Relaxed point defects in AgCd2AlTe4 (I-42m)

Each is one defect in a periodic cell, named by the atoms that it adds and removes. Nearby atoms may have rearranged, and its site needn't be the most stable one. Unless it was free, the lattice is the bulk crystal's, which may come from another functional.

One Te vacancy (Ag6Al6Cd12Te23, charge +2), relaxed in r2SCAN+rVV10:
47
Lattice="3.2152 -9.6457 -6.2628 3.2152 9.6457 -6.2628 9.6457 -3.2152 6.2628" pbc="T T T"
Cd 6.488 -3.28 -9.409
Te 7.984 -4.937 -7.764
Te 4.875 -1.553 -7.836
Te 11.283 -1.593 -7.709
Te 4.859 4.849 -7.715
Al 6.418 -6.446 -6.32
Ag 9.621 -3.313 -6.277
Ag 3.221 -3.205 -6.263
Al 6.002 -0.416 -5.859
Te 8.034 -7.852 -4.813
Te 11.362 -4.867 -4.798
Te 5.017 -4.802 -4.83
Te 8.018 -1.552 -4.8
Te 14.373 -1.568 -4.839
Te 11.312 1.476 -4.799
Te 4.851 1.573 -4.776
Te 7.908 4.87 -4.808
Te 4.865 7.947 -4.846
Cd 6.877 -9.966 -3.558
Cd 2.894 -5.971 -3.589
Cd 9.756 -6.408 -3.109
Cd 12.791 -3.141 -3.118
Cd 3.143 0.004 -3.105
Cd 9.62 0.043 -3.081
Cd 6.489 3.164 -3.087
Cd 12.831 3.198 -3.135
Cd 9.632 6.38 -3.136
Cd 6.468 -3.172 -3.037
Te 11.209 -8.122 -1.458
Te 8.199 -4.715 -1.51
Te 4.742 -1.643 -1.465
Te 11.157 -1.65 -1.453
Te 1.634 1.686 -1.469
Te 11.19 4.744 -1.482
Te 8.111 1.663 -1.407
Al 9.634 -9.654 -0.057
Al 3.213 -3.224 -0.058
Al 9.662 -3.194 0.036
Ag 6.42 -0.009 0.041
Ag 12.786 0.001 0.001
Al 9.672 3.227 0.009
Ag 6.806 -6.064 0.368
Te 11.18 -4.776 1.477
Te 8.082 -1.697 1.49
Te 11.182 1.685 1.486
Cd 9.63 -0.004 3.103
Ag 9.633 -3.22 6.221

One Te vacancy (Ag6Al6Cd12Te23, charge -2), relaxed in r2SCAN+rVV10:
47
Lattice="3.2152 -9.6457 -6.2628 3.2152 9.6457 -6.2628 9.6457 -3.2152 6.2628" pbc="T T T"
Ag 6.394 -0.05 -12.321
Cd 6.43 -3.084 -9.552
Te 11.256 -1.401 -7.904
Cd 7.297 2.155 -7.881
Te 5.159 4.684 -7.884
Te 7.896 -4.841 -7.818
Te 4.709 -1.665 -7.771
Al 6.145 0.19 -6.516
Ag 9.563 -3.059 -6.401
Al 6.32 6.394 -6.276
Al 6.402 -6.352 -6.24
Al 12.896 -0.154 -6.246
Ag 3.267 -3.459 -6.148
Te 11.285 -4.798 -4.951
Te 7.794 -1.375 -4.999
Te 7.976 -7.982 -4.882
Te 11.313 1.526 -4.885
Te 7.992 4.754 -4.944
Te 4.664 1.525 -4.747
Te 5.109 8.069 -4.67
Te 4.794 -5.169 -4.578
Te 14.531 -1.383 -4.627
Cd 6.338 -3.189 -3.357
Cd 9.674 -6.392 -3.267
Cd 12.907 -3.184 -3.256
Cd 9.568 -0.025 -3.264
Cd 6.333 3.204 -3.209
Cd 9.585 6.371 -3.192
Cd 12.94 3.037 -3.101
Cd 3.08 -0.04 -3.041
Cd 6.724 -8.436 -2.314
Te 8.156 -4.629 -1.617
Te 11.184 -1.635 -1.559
Te 11.113 -8.121 -1.494
Te 4.722 -1.738 -1.497
Te 8.072 1.684 -1.548
Te 11.246 4.747 -1.516
Te 1.602 1.689 -1.394
Ag 6.436 -6.508 -0.351
Al 9.695 -3.202 -0.053
Ag 6.435 -0.062 -0.068
Ag 12.889 0.12 -0.123
Al 9.618 3.246 -0.088
Te 11.166 -4.819 1.439
Te 11.132 1.703 1.405
Te 8.12 -1.711 1.452
Cd 9.638 0.012 3.139

One Te vacancy (Ag6Al6Cd12Te23, charge +1, atomic moments summing to 0.5 μB), relaxed in r2SCAN+rVV10:
47
Lattice="3.2152 -9.6457 -6.2628 3.2152 9.6457 -6.2628 9.6457 -3.2152 6.2628" pbc="T T T"
Cd 6.421 -3.35 -9.447
Te 5.13 -1.316 -8.045
Te 7.974 -4.957 -7.794
Te 11.322 -1.545 -7.707
Te 4.886 4.834 -7.726
Al 6.428 -6.438 -6.299
Ag 9.605 -3.296 -6.319
Ag 16.026 -3.243 -6.245
Ag 3.56 -2.819 -6.236
Al 5.467 -0.965 -5.446
Te 11.318 -4.905 -4.865
Te 8.001 -1.531 -4.918
Te 4.853 1.533 -4.852
Te 4.868 7.896 -4.86
Te 8.046 -7.849 -4.779
Te 5.043 -4.783 -4.816
Te 14.319 -1.554 -4.838
Te 11.317 1.465 -4.782
Te 7.894 4.87 -4.78
Cd 6.871 -10.004 -3.585
Cd 2.912 -5.992 -3.61
Cd 9.785 -6.41 -3.062
Cd 12.73 -3.217 -3.143
Cd 6.587 -3.11 -3.07
Cd 9.552 -0.03 -3.147
Cd 3.163 0.131 -3.095
Cd 6.415 3.089 -3.145
Cd 12.86 3.188 -3.145
Cd 9.629 6.384 -3.127
Te 8.193 -4.722 -1.465
Te 11.134 -1.667 -1.489
Te 4.749 -1.638 -1.5
Te 8.093 1.638 -1.458
Te 11.191 4.723 -1.484
Te 1.598 1.692 -1.398
Te 11.336 -7.959 -1.324
Al 9.686 -9.575 -0.081
Al 3.248 -3.222 -0.081
Ag 6.406 -0.017 0.044
Ag 12.807 -0.048 -0.04
Al 9.653 3.185 -0.026
Al 9.66 -3.175 0.056
Ag 6.795 -6.068 0.416
Te 11.154 1.614 1.428
Te 11.192 -4.725 1.505
Te 8.09 -1.667 1.529
Cd 9.601 0.052 3.185

One Te vacancy (Ag6Al6Cd12Te23, charge -1, atomic moments summing to 0.5 μB), relaxed in r2SCAN+rVV10:
47
Lattice="3.2152 -9.6457 -6.2628 3.2152 9.6457 -6.2628 9.6457 -3.2152 6.2628" pbc="T T T"
Ag 6.428 -0.044 -12.354
Cd 6.457 -3.103 -9.549
Cd 7.162 2.412 -8.073
Te 11.251 -1.396 -7.874
Te 5.12 4.699 -7.878
Te 7.895 -4.85 -7.781
Te 4.803 -1.592 -7.771
Al 6.256 0.177 -6.451
Ag 9.592 -3.093 -6.389
Al 6.34 6.404 -6.274
Al 6.394 -6.373 -6.23
Ag 3.312 -3.409 -6.165
Al 12.921 -0.136 -6.249
Te 7.844 -1.389 -4.973
Te 11.297 -4.817 -4.924
Te 11.28 1.496 -4.904
Te 7.99 4.767 -4.932
Te 7.929 -7.997 -4.812
Te 4.741 1.566 -4.793
Te 5.111 8.072 -4.672
Te 4.777 -5.17 -4.579
Te 14.547 -1.399 -4.633
Cd 6.327 -3.198 -3.348
Cd 12.905 -3.179 -3.255
Cd 9.689 -6.42 -3.249
Cd 9.572 -0.019 -3.202
Cd 12.9 3.075 -3.167
Cd 6.356 3.231 -3.17
Cd 9.594 6.388 -3.194
Cd 3.124 -0.032 -3.093
Cd 6.553 -8.586 -2.355
Te 8.103 -4.693 -1.617
Te 11.155 -8.116 -1.486
Te 4.729 -1.726 -1.505
Te 11.162 -1.68 -1.544
Te 8.057 1.684 -1.509
Te 11.247 4.749 -1.517
Te 1.635 1.676 -1.429
Ag 6.385 -6.571 -0.336
Al 9.65 -3.239 -0.051
Ag 12.85 0.104 -0.13
Al 9.63 3.244 -0.076
Ag 6.403 -0.049 -0.032
Te 11.182 -4.817 1.418
Te 8.114 -1.707 1.445
Te 11.148 1.704 1.415
Cd 9.651 0.002 3.128

One Te vacancy (Ag6Al6Cd12Te23, charge -3, atomic moments summing to 0.4 μB), relaxed in r2SCAN+rVV10:
47
Lattice="3.2152 -9.6457 -6.2628 3.2152 9.6457 -6.2628 9.6457 -3.2152 6.2628" pbc="T T T"
Ag 6.382 -0.032 -12.295
Cd 6.445 -3.029 -9.527
Te 11.266 -1.395 -7.879
Te 5.173 4.691 -7.885
Te 7.916 -4.834 -7.841
Te 4.697 -1.652 -7.756
Cd 7.269 2.251 -7.721
Al 6.16 0.223 -6.518
Ag 9.576 -3.064 -6.398
Ag 3.288 3.326 -6.361
Al 6.428 -6.343 -6.258
Ag 3.262 -3.456 -6.156
Al 12.883 -0.14 -6.243
Al 6.346 6.375 -6.241
Te 7.794 -1.378 -4.997
Te 7.989 -7.97 -4.901
Te 11.294 -4.812 -4.936
Te 11.285 1.554 -4.916
Te 8.049 4.757 -4.935
Te 4.643 1.493 -4.693
Te 5.127 8.105 -4.664
Te 4.816 -5.148 -4.608
Te 14.529 -1.347 -4.614
Cd 9.665 -6.422 -3.26
Cd 6.357 -3.196 -3.35
Cd 12.92 -3.173 -3.262
Cd 9.581 -0.019 -3.282
Cd 6.358 3.215 -3.247
Cd 12.919 3.01 -3.086
Cd 9.547 6.385 -3.149
Cd 3.054 -0.072 -3.009
Cd 6.331 -8.656 -2.532
Te 8.177 -4.635 -1.619
Te 11.201 -1.618 -1.558
Te 8.097 1.696 -1.551
Te 11.124 -8.132 -1.504
Te 4.736 -1.751 -1.484
Te 11.262 4.758 -1.495
Te 1.594 1.698 -1.382
Ag 6.486 -6.592 -0.488
Al 9.706 -3.194 -0.057
Ag 6.448 -0.052 -0.069
Al 9.642 3.253 -0.083
Te 11.146 -4.832 1.442
Te 11.17 1.724 1.416
Te 8.125 -1.717 1.454
Cd 9.655 0.013 3.117

One Al vacancy (Ag6Al5Cd12Te24, charge -3), relaxed in r2SCAN+rVV10:
47
Lattice="3.2152 -9.6457 -6.2628 3.2152 9.6457 -6.2628 9.6457 -3.2152 6.2628" pbc="T T T"
Ag 6.404 -0.014 -12.449
Cd 6.274 -3.131 -9.315
Te 7.961 -4.849 -7.736
Te 11.3 -1.519 -7.748
Te 4.922 4.87 -7.739
Te 5.018 -1.414 -7.613
Te 7.845 1.42 -7.615
Ag 9.565 3.138 -6.386
Al 6.425 -6.371 -6.262
Al 12.848 -0.019 -6.241
Ag 9.568 -3.128 -6.136
Ag 3.326 3.154 -6.122
Te 7.847 -1.417 -4.906
Te 5.019 1.401 -4.91
Te 7.976 -7.969 -4.838
Te 11.322 -4.891 -4.83
Te 4.892 -4.837 -4.798
Te 11.295 1.517 -4.78
Te 7.942 4.86 -4.786
Te 14.377 -1.513 -4.728
Te 4.913 7.948 -4.743
Cd 9.632 -6.413 -3.154
Cd 6.593 -3.141 -3.209
Cd 9.599 -0.215 -3.204
Cd 3.3 0.165 -3.197
Cd 6.239 3.137 -3.199
Cd 6.341 -9.48 -3.062
Cd 3.402 -6.497 -3.068
Cd 12.879 3.176 -3.136
Cd 9.599 6.423 -3.138
Cd 12.937 -3.373 -3.043
Te 8.132 1.677 -1.568
Te 11.165 -8.108 -1.467
Te 4.736 -1.701 -1.521
Te 11.179 4.742 -1.471
Te 8.112 -4.766 -1.434
Te 11.237 -1.687 -1.44
Te 1.658 1.678 -1.428
Ag 12.914 -6.346 -0.157
Ag 6.449 -0.007 -0.087
Al 3.219 -3.203 0.003
Al 9.694 -3.229 0.003
Al 9.611 3.177 -0.026
Te 11.184 1.67 1.44
Te 11.21 -4.751 1.506
Te 8.111 -1.692 1.465
Cd 9.656 0.008 3.136

One interstitial Te atom (Ag6Al6Cd12Te25, charge -2), loosely relaxed in r2SCAN+rVV10:
49
Lattice="3.2152 -9.6457 -6.2628 3.2152 9.6457 -6.2628 9.6457 -3.2152 6.2628" pbc="T T T"
Cd 6.653 -3.091 -9.352
Cd 6.458 3.229 -9.282
Te 4.938 -1.48 -7.772
Te 11.466 -1.495 -7.78
Te 4.952 5.009 -7.714
Te 7.963 -4.805 -7.556
Te 8.006 1.555 -7.612
Ag 3.321 -3.148 -6.281
Ag 3.193 -9.556 -6.203
Al 6.226 -6.305 -6.239
Ag 9.796 -3.077 -6.243
Al 6.427 -0.009 -6.216
Ag 9.691 3.284 -6.121
Te 7.733 -7.912 -4.953
Te 4.692 1.452 -4.909
Te 7.926 -1.603 -4.773
Te 7.734 4.884 -4.829
Te 4.978 8.134 -4.776
Te 4.831 -4.787 -4.667
Te 11.4 -4.745 -4.735
Te 14.412 -1.511 -4.655
Te 11.324 1.427 -4.722
Cd 9.867 -6.738 -3.411
Cd 5.967 3.223 -3.204
Cd 6.502 -9.561 -3.058
Cd 3.165 -0.07 -3.06
Cd 12.746 3.22 -3.055
Cd 6.532 -3.298 -2.964
Cd 12.77 -3.079 -2.982
Cd 9.536 -0.105 -3.041
Cd 9.525 5.961 -2.932
Te 8.475 2.353 -2.291
Te 8.233 -5.036 -1.577
Te 1.618 1.706 -1.495
Te 4.934 -1.545 -1.424
Te 11.297 -8.122 -1.33
Te 11.023 -1.687 -1.273
Te 11.236 4.649 -1.166
Ag 6.244 0.97 -1.083
Ag 12.829 0.134 -0.06
Al 3.271 -3.03 -0.014
Al 9.73 -9.616 0.068
Al 9.586 -3.507 0.076
Al 9.563 2.977 0.212
Te 8.036 1.01 0.978
Te 11.24 -4.912 1.539
Te 8.016 -2.325 1.656
Te 11.464 1.734 1.69
Cd 9.561 -0.138 3.018

One interstitial Te atom (Ag6Al6Cd12Te25, charge -1, atomic moments summing to 0.6 μB), loosely relaxed in r2SCAN+rVV10:
49
Lattice="3.2152 -9.6457 -6.2628 3.2152 9.6457 -6.2628 9.6457 -3.2152 6.2628" pbc="T T T"
Cd 6.404 3.222 -9.354
Cd 6.687 -2.981 -9.28
Te 4.919 5.015 -7.774
Te 4.907 -1.484 -7.748
Te 11.332 -1.511 -7.692
Te 7.971 1.555 -7.69
Te 7.994 -4.803 -7.587
Ag 3.341 -3.29 -6.34
Al 6.403 -6.363 -6.181
Al 6.435 -0.003 -6.239
Al 12.889 0.017 -6.211
Ag 9.64 3.201 -6.167
Ag 9.818 -3.253 -6.147
Te 4.7 1.471 -4.945
Te 7.835 4.949 -4.892
Te 7.961 -7.844 -4.752
Te 7.976 -1.575 -4.813
Te 14.397 -1.55 -4.752
Te 4.974 8.157 -4.83
Te 11.434 -5.003 -4.733
Te 4.879 -4.858 -4.704
Te 11.323 1.496 -4.734
Cd 5.911 3.439 -3.442
Cd 6.504 -9.568 -3.091
Cd 9.653 -6.342 -3.069
Cd 6.443 -3.168 -3.076
Cd 12.79 -3.168 -3.076
Cd 3.056 0.014 -3.147
Cd 9.492 0.038 -3.079
Cd 9.422 6.118 -2.916
Te 8.063 2.228 -2.093
Te 4.781 -1.525 -1.522
Te 11.162 -8.093 -1.438
Te 8.065 -4.733 -1.384
Te 11.071 -1.663 -1.445
Te 1.678 1.724 -1.368
Te 11.069 4.531 -1.247
Ag 6.08 0.773 -0.7
Al 3.23 -3.045 -0.066
Ag 12.822 0.094 -0.145
Ag 12.75 6.395 -0.072
Al 9.677 -3.301 0.128
Al 9.574 2.744 0.202
Te 8.425 0.341 0.617
Te 11.303 -4.934 1.408
Te 11.606 1.776 1.681
Te 8.533 -2.401 2.258
Cd 9.56 -6.327 3.15
Cd 9.794 0.187 3.186

Ag in place of one Te atom (Ag7Al6Cd12Te23, charge +3), relaxed in r2SCAN+rVV10:
48
Lattice="3.2152 -9.6457 -6.2628 3.2152 9.6457 -6.2628 9.6457 -3.2152 6.2628" pbc="T T T"
Ag 5.678 -0.744 -10.08
Cd 6.55 -3.383 -9.332
Te 8.076 -4.937 -7.692
Te 4.784 -1.653 -7.654
Te 11.277 -1.595 -7.685
Te 4.87 4.887 -7.698
Ag 3.277 -9.536 -6.292
Al 6.461 -6.424 -6.283
Ag 9.645 -3.271 -6.199
Ag 3.216 3.254 -6.197
Al 6.056 -0.363 -5.814
Te 8.093 -7.825 -4.803
Te 5.109 -4.758 -4.78
Te 11.405 -4.835 -4.765
Te 8.076 -1.482 -4.768
Te 14.356 -1.454 -4.77
Te 11.35 1.523 -4.781
Te 7.943 4.902 -4.792
Te 4.961 7.949 -4.797
Te 4.897 1.608 -4.728
Cd 2.961 -5.873 -3.561
Cd 6.923 -9.88 -3.496
Cd 9.764 -6.35 -3.091
Cd 3.183 0.026 -3.08
Cd 9.67 0.112 -3.051
Cd 6.553 3.191 -3.07
Cd 9.655 6.407 -3.111
Cd 6.525 -3.075 -2.994
Cd 12.688 -3.093 -3.012
Te 11.192 -8.134 -1.489
Te 8.217 -4.676 -1.492
Te 1.685 1.748 -1.471
Te 4.781 -1.583 -1.424
Te 11.16 -1.561 -1.36
Te 8.165 1.716 -1.373
Te 11.243 4.814 -1.434
Al 9.592 -9.615 -0.092
Al 3.279 -3.233 -0.093
Al 9.727 3.277 0.031
Al 9.675 -3.174 0.065
Ag 6.495 0.029 0.066
Ag 12.726 -6.618 0.193
Ag 6.82 -6.046 0.366
Te 11.212 -4.734 1.508
Te 8.102 -1.684 1.518
Te 11.217 1.717 1.509
Cd 9.653 0.013 3.096
Cd 9.636 -6.39 3.153

Ag in place of one Te atom (Ag7Al6Cd12Te23, charge -1), relaxed in r2SCAN+rVV10:
48
Lattice="3.2152 -9.6457 -6.2628 3.2152 9.6457 -6.2628 9.6457 -3.2152 6.2628" pbc="T T T"
Cd 6.384 -3.095 -9.39
Te 11.087 -1.263 -7.966
Te 5.15 4.606 -7.91
Te 8.02 -4.779 -7.801
Te 5.017 -1.388 -7.636
Ag 8.039 1.644 -7.34
Al 6.493 -6.32 -6.36
Ag 15.997 -3.257 -6.254
Ag 9.722 -3.066 -6.338
Ag 3.322 3.267 -6.288
Al 6.358 6.319 -6.321
Al 6.605 0.185 -6.018
Te 8.018 -7.933 -4.961
Te 4.877 -4.836 -4.928
Te 11.356 -4.815 -4.84
Te 14.342 -1.515 -4.834
Te 7.895 4.838 -4.769
Te 4.909 7.95 -4.846
Te 7.933 -1.687 -4.67
Te 11.312 1.39 -4.743
Te 4.729 1.468 -4.645
Cd 5.914 -9.03 -3.37
Cd 3.809 -6.978 -3.401
Cd 9.666 -6.43 -3.253
Cd 6.355 -3.334 -3.07
Cd 12.924 -3.221 -3.079
Cd 9.607 -0.151 -3.072
Cd 12.927 3 -3.051
Cd 6.351 3.131 -3.112
Cd 9.48 6.49 -3.078
Cd 3.073 -0.064 -3.013
Te 11.174 4.726 -1.574
Te 11.161 -8.084 -1.515
Te 8.133 -4.833 -1.471
Te 8.141 1.669 -1.48
Te 4.713 -1.742 -1.439
Te 11.213 -1.722 -1.373
Te 1.617 1.735 -1.418
Al 9.582 -9.689 -0.123
Ag 12.857 -6.324 -0.117
Ag 6.479 -0.076 -0.059
Al 9.638 -3.273 0.043
Al 9.664 3.241 -0.018
Ag 6.642 -6.297 0.325
Te 11.218 1.706 1.444
Te 11.128 -4.848 1.522
Te 8.084 -1.735 1.502
Cd 9.647 0.021 3.089

Ag in place of one Te atom (Ag7Al6Cd12Te23, charge -3), relaxed in r2SCAN+rVV10:
48
Lattice="3.2152 -9.6457 -6.2628 3.2152 9.6457 -6.2628 9.6457 -3.2152 6.2628" pbc="T T T"
Cd 7.393 1.249 -9.98
Cd 6.444 -3.064 -9.483
Te 11.113 -1.324 -8.005
Te 5.257 4.5 -7.854
Te 7.954 -4.831 -7.807
Te 4.853 -1.534 -7.709
Ag 7.352 2.34 -7.445
Ag 9.613 -3.036 -6.378
Al 12.693 -0.045 -6.362
Al 6.363 0.352 -6.389
Al 6.443 -6.325 -6.253
Ag 3.319 3.299 -6.256
Al 6.389 6.229 -6.267
Ag 3.289 -3.328 -6.236
Ag 15.989 -3.279 -6.108
Te 7.966 -7.967 -4.872
Te 11.319 -4.794 -4.923
Te 7.841 -1.442 -4.891
Te 14.283 -1.379 -4.808
Te 8.06 4.733 -4.813
Te 5.088 7.934 -4.798
Te 4.802 -5.074 -4.68
Te 11.316 1.558 -4.743
Te 4.647 1.447 -4.598
Cd 9.649 -6.376 -3.28
Cd 6.375 -3.234 -3.281
Cd 12.925 -3.203 -3.182
Cd 9.598 -0.074 -3.191
Cd 6.355 3.148 -3.174
Cd 9.551 6.41 -3.077
Cd 13.064 2.929 -2.99
Cd 3.055 -0.099 -2.922
Cd 6.567 -8.23 -2.208
Te 11.084 -8.063 -1.493
Te 8.21 -4.628 -1.543
Te 11.245 -1.63 -1.468
Te 8.098 1.65 -1.48
Te 11.25 4.683 -1.521
Te 4.744 -1.802 -1.433
Te 1.574 1.73 -1.367
Ag 6.568 -6.441 -0.143
Al 9.733 -3.198 0.012
Ag 6.426 -0.073 -0.003
Al 9.642 3.227 -0.043
Te 11.165 -4.846 1.511
Te 8.12 -1.736 1.509
Te 11.162 1.703 1.462
Cd 9.6 0.038 3.157

Ag in place of one Te atom (Ag7Al6Cd12Te23, charge +2, atomic moments summing to 0.4 μB), relaxed in r2SCAN+rVV10:
48
Lattice="3.2152 -9.6457 -6.2628 3.2152 9.6457 -6.2628 9.6457 -3.2152 6.2628" pbc="T T T"
Ag 5.633 -0.776 -10.14
Cd 6.487 -3.353 -9.306
Te 8.056 -4.919 -7.705
Te 11.294 -1.577 -7.705
Te 4.907 4.898 -7.706
Te 4.831 -1.616 -7.649
Ag 3.262 -9.511 -6.302
Al 6.455 -6.415 -6.289
Ag 9.657 -3.274 -6.231
Ag 3.229 3.279 -6.229
Ag 3.142 -3.316 -6.109
Al 5.694 -0.748 -5.314
Te 8.092 -7.821 -4.814
Te 5.121 -4.758 -4.777
Te 11.393 -4.831 -4.773
Te 8.156 -1.432 -4.837
Te 14.327 -1.448 -4.764
Te 11.366 1.526 -4.758
Te 4.934 1.672 -4.775
Te 7.954 4.905 -4.784
Te 4.956 7.928 -4.823
Cd 6.932 -9.916 -3.553
Cd 2.96 -5.872 -3.591
Cd 9.763 -6.35 -3.086
Cd 6.626 -3.02 -3.08
Cd 3.238 0.117 -3.143
Cd 6.528 3.189 -3.067
Cd 9.669 6.405 -3.113
Cd 12.708 -3.153 -2.964
Cd 9.667 0.082 -3.045
Te 11.211 -8.105 -1.471
Te 8.208 -4.674 -1.487
Te 4.789 -1.597 -1.49
Te 1.683 1.745 -1.473
Te 11.176 -1.574 -1.352
Te 8.166 1.717 -1.379
Te 11.239 4.804 -1.422
Al 9.601 -9.595 -0.094
Al 3.316 -3.211 -0.097
Ag 6.462 0.017 0.031
Al 9.715 3.266 0.048
Al 9.678 -3.178 0.067
Ag 6.839 -6.043 0.39
Te 11.21 -4.712 1.527
Te 8.094 -1.674 1.503
Te 11.211 1.696 1.5
Cd 9.639 0.014 3.103
Cd 9.657 -6.383 3.167

Ag in place of one Te atom (Ag7Al6Cd12Te23, charge -2, atomic moments summing to 0.5 μB), relaxed in r2SCAN+rVV10:
48
Lattice="3.2152 -9.6457 -6.2628 3.2152 9.6457 -6.2628 9.6457 -3.2152 6.2628" pbc="T T T"
Ag 6.378 -0.061 -12.334
Cd 7.329 1.29 -9.924
Cd 6.442 -3.105 -9.497
Te 11.146 -1.341 -7.967
Te 7.946 -4.85 -7.796
Te 5.254 4.584 -7.839
Te 4.793 -1.628 -7.72
Ag 7.364 2.332 -7.42
Al 6.318 0.225 -6.51
Ag 9.613 -3.048 -6.378
Al 6.442 -6.362 -6.254
Al 12.738 -0.049 -6.347
Ag 3.294 3.333 -6.303
Al 6.386 6.331 -6.271
Ag 3.265 -3.403 -6.158
Te 11.287 -4.827 -4.926
Te 7.832 -1.425 -4.939
Te 7.915 -8.007 -4.823
Te 14.278 -1.426 -4.756
Te 11.335 1.561 -4.76
Te 8.028 4.79 -4.822
Te 4.737 1.494 -4.727
Te 5.097 8.006 -4.702
Te 4.799 -5.156 -4.632
Cd 9.629 -6.399 -3.263
Cd 6.36 -3.234 -3.296
Cd 12.862 -3.255 -3.167
Cd 9.589 -0.054 -3.211
Cd 6.373 3.166 -3.166
Cd 9.59 6.417 -3.085
Cd 3.128 -0.054 -3.027
Cd 13.048 2.981 -3.003
Cd 6.628 -8.248 -2.117
Te 8.203 -4.611 -1.558
Te 11.102 -8.081 -1.489
Te 4.754 -1.75 -1.465
Te 11.233 -1.62 -1.487
Te 8.091 1.65 -1.484
Te 11.261 4.706 -1.496
Te 1.615 1.688 -1.396
Ag 6.554 -6.388 -0.124
Al 9.73 -3.185 0.002
Ag 6.42 -0.052 0.01
Al 9.641 3.226 -0.045
Te 11.177 -4.826 1.494
Te 8.123 -1.72 1.497
Te 11.155 1.692 1.454
Cd 9.617 0.017 3.163

Ag in place of one Al atom (Ag7Al5Cd12Te24, charge -2), relaxed in r2SCAN+rVV10:
48
Lattice="3.2152 -9.6457 -6.2628 3.2152 9.6457 -6.2628 9.6457 -3.2152 6.2628" pbc="T T T"
Cd 6.337 -3.202 -9.413
Te 4.815 -1.606 -7.795
Te 11.296 -1.537 -7.77
Te 8.045 1.611 -7.79
Te 4.922 4.881 -7.751
Te 7.938 -4.834 -7.731
Al 6.418 -6.374 -6.264
Ag 6.437 -0.01 -6.276
Al 12.819 -0.026 -6.259
Al 6.437 6.424 -6.257
Ag 9.643 -3.199 -6.239
Ag 16.031 -3.237 -6.195
Ag 3.271 3.239 -6.214
Te 7.999 -7.956 -4.877
Te 11.301 -4.922 -4.845
Te 4.899 -4.814 -4.816
Te 14.361 -1.514 -4.761
Te 11.306 1.509 -4.765
Te 7.951 4.867 -4.775
Te 4.908 7.948 -4.775
Te 8.039 -1.604 -4.726
Te 4.838 1.586 -4.719
Cd 6.419 -9.55 -3.158
Cd 3.315 -6.435 -3.158
Cd 9.625 -6.426 -3.157
Cd 12.859 -3.301 -3.14
Cd 6.524 -3.213 -3.111
Cd 9.666 -0.126 -3.11
Cd 3.226 0.093 -3.095
Cd 6.335 3.205 -3.107
Cd 12.869 3.189 -3.132
Cd 9.629 6.422 -3.143
Te 11.128 -8.143 -1.487
Te 4.745 -1.702 -1.483
Te 8.135 1.673 -1.531
Te 11.18 4.74 -1.471
Te 8.162 -4.773 -1.412
Te 11.269 -1.695 -1.422
Te 1.625 1.688 -1.394
Ag 12.802 -6.432 -0.084
Ag 6.467 -0.019 -0.072
Ag 6.436 -6.433 -0.011
Al 9.714 -3.221 0.018
Al 9.624 3.188 -0.019
Te 11.148 1.645 1.431
Te 11.212 -4.755 1.522
Te 8.12 -1.696 1.462
Cd 9.644 -0.007 3.141

Ag in place of one Al atom (Ag7Al5Cd12Te24, charge -1, atomic moments summing to 0.7 μB), relaxed in r2SCAN+rVV10:
48
Lattice="3.2152 -9.6457 -6.2628 3.2152 9.6457 -6.2628 9.6457 -3.2152 6.2628" pbc="T T T"
Cd 6.35 -3.188 -9.432
Te 4.799 -1.622 -7.793
Te 11.285 -1.535 -7.767
Te 8.061 1.606 -7.786
Te 7.934 -4.827 -7.738
Te 4.923 4.86 -7.744
Al 6.423 -6.381 -6.268
Ag 6.431 -0.013 -6.314
Al 12.823 -0.025 -6.269
Al 6.433 6.417 -6.254
Ag 9.621 -3.18 -6.244
Ag 16.033 -3.229 -6.198
Ag 3.284 3.213 -6.213
Te 8.004 -7.955 -4.878
Te 11.29 -4.909 -4.845
Te 4.899 -4.824 -4.817
Te 14.367 -1.512 -4.764
Te 11.315 1.519 -4.776
Te 7.959 4.866 -4.782
Te 4.907 7.956 -4.785
Te 8.008 -1.568 -4.703
Te 4.864 1.545 -4.693
Cd 6.427 -9.556 -3.176
Cd 3.311 -6.441 -3.161
Cd 9.626 -6.435 -3.157
Cd 12.864 -3.29 -3.156
Cd 6.487 -3.223 -3.098
Cd 9.687 -0.081 -3.102
Cd 3.202 0.061 -3.074
Cd 6.364 3.225 -3.102
Cd 12.868 3.187 -3.123
Cd 9.628 6.42 -3.14
Te 11.134 -8.137 -1.486
Te 4.745 -1.701 -1.471
Te 8.129 1.672 -1.517
Te 11.186 4.748 -1.47
Te 8.161 -4.764 -1.43
Te 11.27 -1.7 -1.427
Te 1.627 1.69 -1.401
Ag 12.798 -6.44 -0.063
Ag 6.467 -0.023 -0.061
Ag 6.451 -6.427 -0.014
Al 9.701 -3.22 0.024
Al 9.633 3.196 -0.03
Te 11.158 1.638 1.436
Te 11.205 -4.763 1.52
Te 8.113 -1.695 1.466
Cd 9.636 -0.012 3.144
